Relaxed surfaces of PThH (P63/mmc)

Miller indices refer to the conventional cell with roughly a = 4.0 Å, c = 7.4 Å. A slab's termination, or an adsorbate's site, needn't be the most stable one. Unless it was free, the lattice is the bulk crystal's, which may come from another functional.

A (10-10) slab (10 H, 10 P and 10 Th atoms), relaxed in LDA:
30
Lattice="3.9654 0 0 0 7.3216 0 0 0 33.9355" pbc="T T F"
H 1.983 5.491 7.93
Th 0 5.491 9.103
P 1.983 0.002 10.104
P 1.983 3.659 10.104
Th 0 1.83 11.231
H 0 5.491 11.273
H 1.983 1.83 12.392
Th 1.983 5.491 12.404
P 0 0.007 13.526
P 0 3.653 13.526
Th 1.983 1.83 14.673
H 1.983 5.491 14.692
H 0 1.83 15.821
Th 0 5.491 15.827
P 1.983 0 16.968
P 1.983 3.661 16.968
Th 0 1.83 18.109
H 0 5.491 18.115
H 1.983 1.83 19.243
Th 1.983 5.491 19.263
P 0 3.668 20.41
P 0 7.314 20.41
Th 1.983 1.83 21.532
H 1.983 5.491 21.544
H 0 1.83 22.663
Th 0 5.491 22.704
P 1.983 3.662 23.831
P 1.983 7.32 23.831
Th 0 1.83 24.833
H 1.983 1.83 26.005

A (10-12) slab (10 H, 10 P and 10 Th atoms), relaxed in LDA:
30
Lattice="3.9654 0 0 0 10.0389 0 0 0 26.4733" pbc="T T F"
H 0 5.36 7.739
Th 1.983 0.555 8.073
P 0 2.609 8.161
P 1.983 7.782 8.252
Th 1.983 4.849 8.619
H 0 9.755 8.638
H 1.983 3.254 10.243
Th 0 8.204 10.273
P 0 5.327 10.707
P 1.983 0.347 10.775
Th 0 2.473 11.142
H 1.983 7.434 11.144
H 0 0.873 12.79
Th 1.983 5.901 12.81
P 1.983 2.99 13.237
P 0 8.01 13.237
Th 1.983 0.079 13.664
H 0 5.108 13.683
Th 0 3.507 15.332
H 1.983 8.586 15.329
P 1.983 5.634 15.698
P 0 0.654 15.766
H 1.983 2.727 16.23
Th 0 7.815 16.2
H 0 6.264 17.835
Th 1.983 1.131 17.854
P 1.983 8.237 18.221
P 0 3.371 18.312
Th 1.983 5.425 18.4
H 0 0.621 18.734

A (10-11) slab (20 H, 20 P and 20 Th atoms), relaxed in LDA:
60
Lattice="7.9308 0 0 1.9827 8.087 0 0 0 31.1657" pbc="T T F"
P 7.923 0.053 8.053
H 7.847 5.796 8.166
H 4.049 5.876 8.159
Th 1.987 5.556 9.087
Th 5.936 5.348 9.214
P 3.969 3.257 9.324
P 7.941 3.363 9.401
Th 1.871 1.234 9.663
Th 6.06 1.244 9.677
H 3.961 0.503 10.421
H 7.936 0.691 10.748
P 3.956 6.634 10.923
P 7.939 6.646 10.92
H 1.984 4.498 11.132
H 5.946 4.47 11.205
Th 3.949 4.002 12.204
Th 7.948 4.019 12.221
P 1.989 1.854 12.47
P 5.942 1.866 12.475
Th 5.951 7.788 12.697
Th 1.98 7.795 12.761
H 3.976 7.321 13.771
H 7.92 7.315 13.774
P 1.987 5.171 14.041
P 5.944 5.173 14.025
H 3.963 3.018 14.275
H 7.933 3.021 14.286
Th 1.979 2.535 15.326
Th 5.952 2.543 15.322
P 3.968 0.396 15.557
P 7.928 0.4 15.609
Th 3.969 6.347 15.84
Th 7.927 6.339 15.843
H 1.985 5.864 16.891
H 5.946 5.862 16.879
P 3.961 3.712 17.125
P 7.935 3.709 17.141
H 1.972 1.561 17.394
H 5.959 1.567 17.392
Th 3.969 1.088 18.405
Th 7.928 1.094 18.469
P 3.959 7.028 18.696
P 7.937 7.017 18.69
Th 5.931 4.863 18.944
Th 1.999 4.88 18.962
H 3.964 4.385 20.034
H 7.933 4.413 19.961
P 1.992 2.248 20.243
P 5.94 2.237 20.245
H 3.961 0.104 20.417
H 7.935 0.292 20.745
Th 4.078 7.649 21.503
Th 7.819 7.638 21.489
P 5.938 5.52 21.765
P 1.979 5.626 21.841
Th 7.943 3.534 21.952
Th 3.961 3.326 22.079
H 1.899 3.007 23.007
H 6.032 3.086 23
P 3.974 0.742 23.112

A (11-24) slab (16 H, 16 P and 16 Th atoms), relaxed in LDA:
48
Lattice="6.8683 0 0 0 10.7937 0 0 0 25.0344" pbc="T T F"
P 0.068 5.042 7.822
P 6.8 10.438 7.822
H 5.679 2.195 7.939
H 1.189 7.592 7.939
Th 0.964 2.377 7.996
Th 5.904 7.774 7.996
H 2.268 0.778 8.986
H 4.6 6.175 8.986
P 3.343 3.459 9.126
P 3.525 8.856 9.126
Th 4.581 0.793 9.22
Th 2.288 6.189 9.22
Th 5.693 4.738 10.43
Th 1.175 10.135 10.43
P 6.867 2.051 10.534
H 1.112 4.772 10.526
P 0.002 7.448 10.534
H 5.756 10.169 10.526
Th 2.284 3.301 11.837
H 4.587 3.282 11.824
H 2.281 8.679 11.824
Th 4.584 8.698 11.837
P 3.41 0.591 11.868
P 3.458 5.988 11.868
H 1.153 1.849 13.21
Th 5.719 1.83 13.197
P 6.844 4.54 13.167
Th 1.15 7.227 13.197
H 5.716 7.246 13.21
P 0.024 9.937 13.167
H 4.546 0.36 14.508
P 3.433 3.081 14.5
H 2.322 5.757 14.508
P 3.436 8.478 14.5
Th 2.259 0.393 14.604
Th 4.61 5.79 14.604
Th 1.147 4.339 15.814
Th 5.722 9.736 15.814
P 6.777 1.673 15.909
P 0.091 7.07 15.909
H 5.702 4.354 16.048
H 1.166 9.751 16.048
Th 4.398 2.754 17.038
Th 2.47 8.151 17.038
H 2.245 2.936 17.095
H 4.623 8.333 17.095
P 3.502 0.09 17.213
P 3.366 5.487 17.213
